Relaxed surfaces of ZrSnNi4 (F-43m)

Miller indices refer to the conventional cell with roughly a = 6.9 Å. A slab's termination, or an adsorbate's site, needn't be the most stable one. Unless it was free, the lattice is the bulk crystal's, which may come from another functional.

A (111) slab (12 Ni, 3 Sn and 3 Zr atoms, net moment 3.1 μB), relaxed in r2SCAN with the first 6 atoms held:
18
Lattice="4.8576 0 0 -2.4288 4.2068 0 0 0 25.4105" pbc="T T F"
Sn 0 0 11.466
Ni 2.429 1.402 11.965
Zr 0 2.805 12.458
Ni 1.217 0.702 13.944
Ni 3.641 0.702 13.944
Ni 2.429 2.802 13.944
Sn 2.429 1.402 7.51
Ni 0 2.805 7.964
Zr 0 0 8.53
Ni -1.207 2.108 9.984
Ni 1.207 2.108 9.984
Ni 0 4.198 9.984
Sn 0 2.805 15.393
Ni 0 0 15.905
Zr 2.429 1.402 16.503
Ni 0 1.415 17.774
Ni -1.204 3.499 17.774
Ni 1.204 3.499 17.774

A (100) slab (24 Ni, 6 Sn and 6 Zr atoms, net moment 3.9 μB), relaxed in r2SCAN:
36
Lattice="6.8697 0 0 0 6.8697 0 0 0 25.3046" pbc="T T F"
Zr 0 0 7.965
Ni 4.433 0.626 8.514
Ni 6.255 2.444 8.487
Ni 0.615 4.426 8.487
Ni 2.437 6.244 8.514
Sn 2.05 2.045 8.76
Sn 4.819 4.825 8.76
Ni 4.341 2.574 9.981
Ni 2.529 4.296 9.981
Ni 6.039 0.885 10.274
Ni 0.831 5.985 10.274
Zr 3.435 0 10.876
Zr 0 3.435 10.902
Ni 2.609 2.523 11.704
Ni 4.261 4.347 11.704
Ni 0.907 0.809 11.898
Ni 5.962 6.06 11.898
Sn 5.088 1.717 12.652
Sn 1.782 5.152 12.652
Ni 0.907 2.625 13.406
Ni 5.962 4.244 13.406
Ni 2.609 0.912 13.6
Ni 4.261 5.958 13.6
Zr 0 0 14.402
Zr 3.435 3.435 14.428
Ni 6.039 2.55 15.031
Ni 0.831 4.32 15.031
Ni 4.341 0.861 15.323
Ni 2.529 6.009 15.323
Sn 2.05 1.39 16.545
Sn 4.819 5.479 16.545
Ni 6.255 0.991 16.817
Ni 4.433 2.809 16.79
Ni 2.437 4.061 16.79
Ni 0.615 5.879 16.817
Zr 0 3.435 17.339

A (110) slab (20 Ni, 5 Sn and 5 Zr atoms, net moment 5.4 μB), relaxed in r2SCAN:
30
Lattice="4.8576 0 0 0 6.8697 0 0 0 27.1397" pbc="T T F"
Ni 0 2.856 7.78
Sn 0 5.342 8.461
Ni 1.209 0.899 8.794
Ni 3.649 0.899 8.794
Zr 2.429 3.428 8.828
Ni 2.429 5.936 9.781
Ni 0 2.5 10.018
Ni 1.216 4.256 11.114
Ni 3.642 4.256 11.114
Zr 0 6.747 11.111
Sn 2.429 1.637 11.193
Ni 2.429 5.981 12.316
Ni 0 2.561 12.37
Ni 1.206 0.82 13.57
Ni 3.652 0.82 13.57
Zr 2.429 3.406 13.57
Sn 0 5.122 13.57
Ni 0 2.561 14.77
Ni 2.429 5.981 14.824
Sn 2.429 1.637 15.946
Ni 1.216 4.256 16.025
Ni 3.642 4.256 16.025
Zr 0 6.747 16.029
Ni 0 2.5 17.122
Ni 2.429 5.936 17.359
Ni 1.209 0.899 18.345
Ni 3.649 0.899 18.345
Zr 2.429 3.428 18.312
Sn 0 5.342 18.679
Ni 0 2.856 19.359

A (331) slab (28 Ni, 7 Sn and 7 Zr atoms, net moment 7.7 μB), relaxed in r2SCAN with the first 18 atoms held:
42
Lattice="4.8576 0 0 2.4288 10.5869 0 0 0 26.8159" pbc="T T F"
Sn 2.429 2.786 11.241
Ni 2.429 7.242 11.436
Zr 4.858 1.114 11.635
Ni 4.858 3.899 12.228
Ni 3.645 9.195 12.225
Ni 6.07 9.195 12.225
Sn 4.858 6.686 12.817
Ni 2.429 0.555 13.012
Zr 2.429 5.015 13.211
Ni 1.212 2.509 13.801
Ni 3.645 2.509 13.801
Ni 2.429 7.8 13.804
Sn 0 0 14.393
Ni 4.858 4.456 14.588
Zr 4.858 8.915 14.787
Ni 2.429 1.113 15.38
Ni 3.641 6.409 15.377
Ni 6.074 6.409 15.377
Ni 4.858 3.141 7.696
Sn 4.858 5.722 8.062
Zr 2.429 3.968 8.557
Ni 2.429 6.776 9.04
Ni 1.202 1.477 9.143
Ni 3.655 1.477 9.143
Sn 2.429 9.54 9.505
Ni 4.858 3.344 9.938
Zr 4.858 7.835 10.119
Ni 4.858 10.515 10.525
Ni 1.221 5.316 10.626
Ni 3.637 5.316 10.626
Sn 2.429 3.862 15.906
Ni 2.429 8.351 16.28
Zr 4.858 2.159 16.487
Ni 4.858 4.996 16.868
Ni 3.645 10.327 16.878
Ni 6.071 10.327 16.878
Ni 2.429 1.794 17.63
Sn 4.858 8.046 17.682
Zr 2.429 6.163 17.79
Ni 1.224 3.747 18.392
Ni 3.634 3.747 18.392
Ni 4.858 5.808 18.988
